Relaxed crystal structures

TaW7Si16 (I4/mmm), relaxed in r2SCAN:
{"group": "I4/mmm", "cell": {"a": 6.434, "c": 15.691}, "sites": [["Ta", "2a", 0, 0, 0], ["W", "2b", 0, 0, 0.5], ["W", "4c", 0, 0.5, 0], ["W", "8f", 0.25, 0.25, 0.25], ["Si", "4e", 0, 0, 0.1671], ["Si", "4e", 0, 0, 0.3324], ["Si", "8g", 0, 0.5, 0.1674], ["Si", "16m", 0.2514, 0.2514, 0.083]]}
